Relaxed crystal structures

TlSmMo2O8 (Pbcn), relaxed in r2SCAN+rVV10:
{"group": "Pbcn", "cell": {"a": 5.118, "b": 18.374, "c": 8.077}, "sites": [["Tl", "4c", 0, 0.2322, 0.25], ["Sm", "4c", 0, 0.9918, 0.25], ["Mo", "8d", 0.0177, 0.3979, 0.5212], ["O", "8d", 0.111, 0.3112, 0.9709], ["O", "8d", 0.2222, 0.3978, 0.3454], ["O", "8d", 0.2381, 0.4072, 0.6925], ["O", "8d", 0.2474, 0.4645, 0.0036]]}

TlV3O8 (P21/m), relaxed in r2SCAN+rVV10:
{"group": "P2_1/m", "cell": {"a": 7.671, "b": 8.301, "c": 4.974, "beta": 83.06}, "sites": [["Tl", "2e", 0.9359, 0.75, -0.0365], ["V", "2e", 0.5781, 0.25, 0.0711], ["V", "4f", 0.6881, 0.0526, 0.5594], ["O", "2e", 0.4318, 0.25, 0.8693], ["O", "2e", 0.7617, 0.25, 0.4142], ["O", "4f", 0.5063, 0.087, 0.3137], ["O", "4f", 0.7377, 0.0977, 0.8854], ["O", "4f", 0.8351, 0.9314, 0.4271]]}

TlCrReO8 (P-3), relaxed in r2SCAN+rVV10:
{"group": "P-3", "cell": {"a": 5.414, "c": 13.89}, "sites": [["Tl", "2c", 0, 0, 0.2274], ["Cr", "2d", "2/3", "1/3", 0.1193], ["Re", "2d", "1/3", "2/3", 0.3813], ["O", "2d", "2/3", "1/3", 1.0066], ["O", "2d", "1/3", "2/3", 0.5037], ["O", "6g", 0.3757, 0.333, 0.1597], ["O", "6g", 0.0603, 0.3393, 0.3409]]}

TlRe2O8 (P-1), relaxed in r2SCAN+rVV10:
{"group": "P-1", "cell": {"a": 5.89, "b": 9.192, "c": 7.414, "alpha": 81.55, "beta": 74.71, "gamma": 71.36}, "sites": [["Tl", "1a", 0, 0, 0], ["Tl", "1e", 0.5, 0.5, 0], ["Re", "2i", 0.4627, 0.8396, 0.3152], ["Re", "2i", 0.0842, 0.2831, 0.2212], ["O", "2i", 0.2149, 0.9571, 0.2178], ["O", "2i", 0.7317, 0.8879, 0.2055], ["O", "2i", 0.5041, 0.649, 0.2977], ["O", "2i", 0.3988, 0.8694, 0.5459], ["O", "2i", 0.89, 0.2314, 0.1077], ["O", "2i", 0.3907, 0.2172, 0.1074], ["O", "2i", 1.0136, 0.4797, 0.2028], ["O", "2i", 0.0425, 0.2228, 0.4535]]}

TlTc2O8 (P-1), relaxed in r2SCAN+rVV10:
{"group": "P-1", "cell": {"a": 5.842, "b": 9.077, "c": 7.415, "alpha": 81.67, "beta": 75.09, "gamma": 71.27}, "sites": [["Tl", "1a", 0, 0, 0], ["Tl", "1e", 0.5, 0.5, 0], ["Tc", "2i", 0.4634, 0.8369, 0.3179], ["Tc", "2i", 0.0854, 0.2849, 0.2212], ["O", "2i", 0.2157, 0.9552, 0.2193], ["O", "2i", 0.7312, 0.8855, 0.2086], ["O", "2i", 0.5046, 0.6457, 0.2999], ["O", "2i", 0.4001, 0.8679, 0.5455], ["O", "2i", 0.8888, 0.2334, 0.1078], ["O", "2i", 0.3903, 0.2176, 0.108], ["O", "2i", 0.0163, 0.4822, 0.2018], ["O", "2i", 0.0448, 0.2245, 0.4503]]}

TlReTcO8 (P-1), relaxed in r2SCAN+rVV10:
{"group": "P-1", "cell": {"a": 5.848, "b": 9.187, "c": 7.415, "alpha": 81.76, "beta": 74.56, "gamma": 70.83}, "sites": [["Tl", "1a", 0, 0, 0], ["Tl", "1e", 0.5, 0.5, 0], ["Tc", "2i", 0.4595, 0.8409, 0.316], ["Re", "2i", 0.0859, 0.2824, 0.2225], ["O", "2i", 0.2117, 0.9612, 0.2185], ["O", "2i", 0.7292, 0.8871, 0.2065], ["O", "2i", 0.5001, 0.6522, 0.2968], ["O", "2i", 0.3956, 0.8717, 0.5441], ["O", "2i", 0.8887, 0.233, 0.1087], ["O", "2i", 0.396, 0.2159, 0.1082], ["O", "2i", 0.013, 0.4797, 0.2047], ["O", "2i", 0.0433, 0.2233, 0.4548]]}

TlReTcO8 (P-1), relaxed in r2SCAN+rVV10:
{"group": "P-1", "cell": {"a": 7.397, "b": 8.656, "c": 12.069, "alpha": 73.6, "beta": 81.05, "gamma": 76.38}, "sites": [["Tl", "1a", 0, 0, 0], ["Tl", "1b", 0, 0, 0.5], ["Tl", "2i", 0.1305, 0.5225, 0.2275], ["Re", "2i", 0.2213, 0.3028, 0.5325], ["Re", "2i", 0.2568, 0.2857, 0.018], ["Tc", "2i", 0.2684, 0.7788, 0.7554], ["Tc", "2i", 0.3389, 0.8531, 0.2468], ["O", "2i", 0.1098, 0.2249, 0.4438], ["O", "2i", 0.1253, 0.2204, 0.9337], ["O", "2i", 0.1244, 0.2664, 0.6741], ["O", "2i", 0.1754, 0.8539, 0.8754], ["O", "2i", 0.1766, 0.6177, 0.7547], ["O", "2i", 0.1863, 0.8855, 0.1403], ["O", "2i", 0.1944, 0.2057, 0.1624], ["O", "2i", 0.1965, 0.5107, 0.4731], ["O", "2i", 0.2056, 0.9027, 0.368], ["O", "2i", 0.212, 0.4962, 0.9934], ["O", "2i", 0.2168, 0.9331, 0.6285], ["O", "2i", 0.4339, 0.6502, 0.2803], ["O", "2i", 0.4538, 0.2173, 0.5299], ["O", "2i", 0.4844, 0.0451, 0.7968], ["O", "2i", 0.4896, 0.2162, 0.9871], ["O", "2i", 0.4981, 0.2865, 0.2427]]}

Tl2ReTc3O16 (P-1), relaxed in r2SCAN+rVV10:
{"group": "P-1", "cell": {"a": 7.416, "b": 8.618, "c": 12.061, "alpha": 73.31, "beta": 80.75, "gamma": 76.36}, "sites": [["Tl", "1a", 0, 0, 0], ["Tl", "1b", 0, 0, 0.5], ["Tl", "2i", 0.1258, 0.516, 0.2341], ["Tc", "2i", 0.2234, 0.2962, 0.5348], ["Re", "2i", 0.2541, 0.287, 0.02], ["Tc", "2i", 0.2714, 0.7766, 0.7567], ["Tc", "2i", 0.3379, 0.8506, 0.2456], ["O", "2i", 0.111, 0.2241, 0.4436], ["O", "2i", 0.1247, 0.2235, 0.9341], ["O", "2i", 0.123, 0.2571, 0.6746], ["O", "2i", 0.1777, 0.8556, 0.8751], ["O", "2i", 0.1823, 0.6114, 0.7601], ["O", "2i", 0.1861, 0.8821, 0.1392], ["O", "2i", 0.1924, 0.2008, 0.1643], ["O", "2i", 0.2005, 0.5034, 0.4781], ["O", "2i", 0.2059, 0.9, 0.3674], ["O", "2i", 0.2075, 0.498, 0.9996], ["O", "2i", 0.2186, 0.9279, 0.6281], ["O", "2i", 0.432, 0.6465, 0.2807], ["O", "2i", 0.4523, 0.2089, 0.5327], ["O", "2i", 0.4849, 0.0478, 0.7989], ["O", "2i", 0.4867, 0.2203, 0.9874], ["O", "2i", 0.4953, 0.2858, 0.2423]]}

Tl2ReTc3O16 (I-4), relaxed in r2SCAN+rVV10:
{"group": "I-4", "cell": {"a": 7.438, "c": 23.72}, "sites": [["Tl", "2a", 0, 0, 0], ["Tl", "2b", 0, 0, 0.5], ["Tl", "2c", 0, 0.5, 0.25], ["Tl", "2d", 0, 0.5, 0.75], ["Re", "4e", 0, 0, 0.243], ["Tc", "4f", 0, 0.5, 0.9887], ["Tc", "8g", 0.225, 0.2631, 0.1254], ["O", "8g", 0.3044, 0.0468, 0.9728], ["O", "8g", 0.4563, 0.8188, 0.0525], ["O", "8g", 0.0438, 0.1944, 0.2827], ["O", "8g", 0.1837, 0.9602, 0.2011], ["O", "8g", 0.1749, 0.0777, 0.0838], ["O", "8g", 0.2608, 0.4448, 0.0833], ["O", "8g", 0.0468, 0.3128, 0.1707], ["O", "8g", 0.4154, 0.2258, 0.1632]]}

Tl2ReTc3O16 (P1), relaxed in r2SCAN+rVV10:
{"group": "P1", "cell": {"a": 7.413, "b": 7.4, "c": 13.922, "alpha": 70.37, "beta": 72.63, "gamma": 90.11}, "sites": [["Tl", "1a", 0, 0, 0], ["Tl", "1a", 0.562, 0.5236, -0.0237], ["Tl", "1a", 0.7834, 0.2191, 0.4618], ["Tl", "1a", 0.2734, 0.7491, 0.4825], ["Re", "1a", 0.8098, 0.7238, 0.4532], ["Re", "1a", 0.2646, 0.2155, 0.5032], ["Tc", "1a", 0.0536, 0.5205, 0.953], ["Tc", "1a", 0.489, 0.9753, 0.0162], ["Tc", "1a", 0.1246, 0.1465, 0.2189], ["Tc", "1a", 0.6563, 0.598, 0.2419], ["Tc", "1a", 0.4787, 0.8576, 0.7047], ["Tc", "1a", 0.8939, 0.3096, 0.7601], ["O", "1a", 0.3377, 0.0303, 0.9381], ["O", "1a", 0.7189, 0.945, 0.9462], ["O", "1a", 0.0318, 0.685, 0.0212], ["O", "1a", 0.9236, 0.2973, 0.0356], ["O", "1a", 0.3987, 0.7593, 0.1144], ["O", "1a", 0.502, 0.1451, 0.0723], ["O", "1a", 0.9566, 0.6074, 0.8536], ["O", "1a", 0.2826, 0.4812, 0.9021], ["O", "1a", 0.8273, 0.8724, 0.5262], ["O", "1a", 0.7552, 0.479, 0.5328], ["O", "1a", 0.4854, 0.1968, 0.4179], ["O", "1a", 0.095, 0.2826, 0.4351], ["O", "1a", 1.0277, 0.7514, 0.3589], ["O", "1a", 0.6419, 0.7997, 0.3901], ["O", "1a", 0.1831, -0.0069, 0.5999], ["O", "1a", 0.2909, 0.3764, 0.5637], ["O", "1a", 0.1069, 1.0079, 0.1416], ["O", "1a", 0.753, 0.8337, 0.1573], ["O", "1a", 0.274, 0.8678, 0.797], ["O", "1a", 0.0465, 0.2193, 0.8397], ["O", "1a", 0.1943, 0.38, 0.1369], ["O", "1a", 0.652, 0.4599, 0.1677], ["O", "1a", 0.6387, 0.7742, 0.7691], ["O", "1a", 0.6729, 0.3261, 0.8396], ["O", "1a", 0.9028, 0.1374, 0.3125], ["O", "1a", 0.8004, 0.4988, 0.3215], ["O", "1a", 0.5584, 0.0991, 0.6119], ["O", "1a", 0.8741, 0.1644, 0.6916], ["O", "1a", 0.2847, 0.0748, 0.2843], ["O", "1a", 0.4308, 0.59, 0.3215], ["O", "1a", 0.4416, 0.7054, 0.6418], ["O", "1a", 0.9861, 0.5317, 0.6689]]}
